Trigonal CaZnPH from first principles

The starting structure is a guess, made by putting other elements into another crystal's structure, and relaxing or resizing it with learned potentials.

Method
The geometry is from PBEsol (Quantum ESPRESSO, 45 Ry cutoff) under symmetry constraints. Single-point runs followed with the hybrid HSE06 (VASP).

Computing times, on virtual CPUs of a shared Intel Xeon server
Method | k-points | One run
PBEsol (Quantum ESPRESSO) | 7×7×7 | 2.7 min on 2 CPUs
r2SCAN (VASP) | 7×7×7 | not given
HSE06 (VASP) | 4×4×4 | not given
DD-r2SCANH (VASP) | 4×4×4 | not given
One run is the wall time to compute the 8-atom cell from scratch, at fixed geometry with those k-points, plus any analysis of its bands, orbitals and charges, which differs between methods. One run of DD-r2SCANH (VASP) leaves out the run for its permittivity.

The formation energy's elemental references include orthorhombic P. A mobility here is the drift mobility that phonons alone allow, with no impurities, defects or alloy disorder; a Hall mobility can be 0.6 to 2 times that. It is from the Boltzmann equation at its own method's geometry, with bands fitted to a separate HSE06 run and spin–orbit coupling added. The phonons and couplings are PBEsol's, as the program for them takes no meta-GGA. The phonons are adjusted to match the speeds of sound and zone-centre vibrations of that method, and PBEsol's permittivity is lowered by a rule tuned to measured ones. In tests with r2SCAN the mobility was 0.7 to 1.2 times the highest measured one for the purest crystals (Si, Ge, GaAs and InP). Across 33 crystals this ratio was typically 1.3, as it was with PBEsol, and between 0.8 and 5 in four cases out of five. A change of under about 10% can be numerical.

Structure
data_CaZnPH
_symmetry_space_group_name_H-M 'R-3m'
_symmetry_Int_Tables_number 166
_cell_length_a 3.975
_cell_length_b 3.975
_cell_length_c 28.174
_cell_angle_alpha 90
_cell_angle_beta 90
_cell_angle_gamma 120
loop_
_atom_site_label
_atom_site_fract_x
_atom_site_fract_y
_atom_site_fract_z
H1 0 0 0.1862
P1 0 0 0.3969
Ca1 0 0 0
Ca2 0 0 0.5
Zn1 0 0 0.2471

Properties
Band gap (eV): PBEsol gives 0.51, HSE06 gives 1.44
Formation energy (eV/atom): PBEsol gives −0.736
Volume per atom (Å³): PBEsol gives 16.06
Electron mobility at 300 K (mean over directions), in cm²/(V s): PBEsol gives 161

In PBEsol the gap is indirect; the valence edge is mainly P p and H s; the conduction edge is mainly Ca d.

Stability
At 0 K, PBEsol finds no imaginary vibration at the zone centre.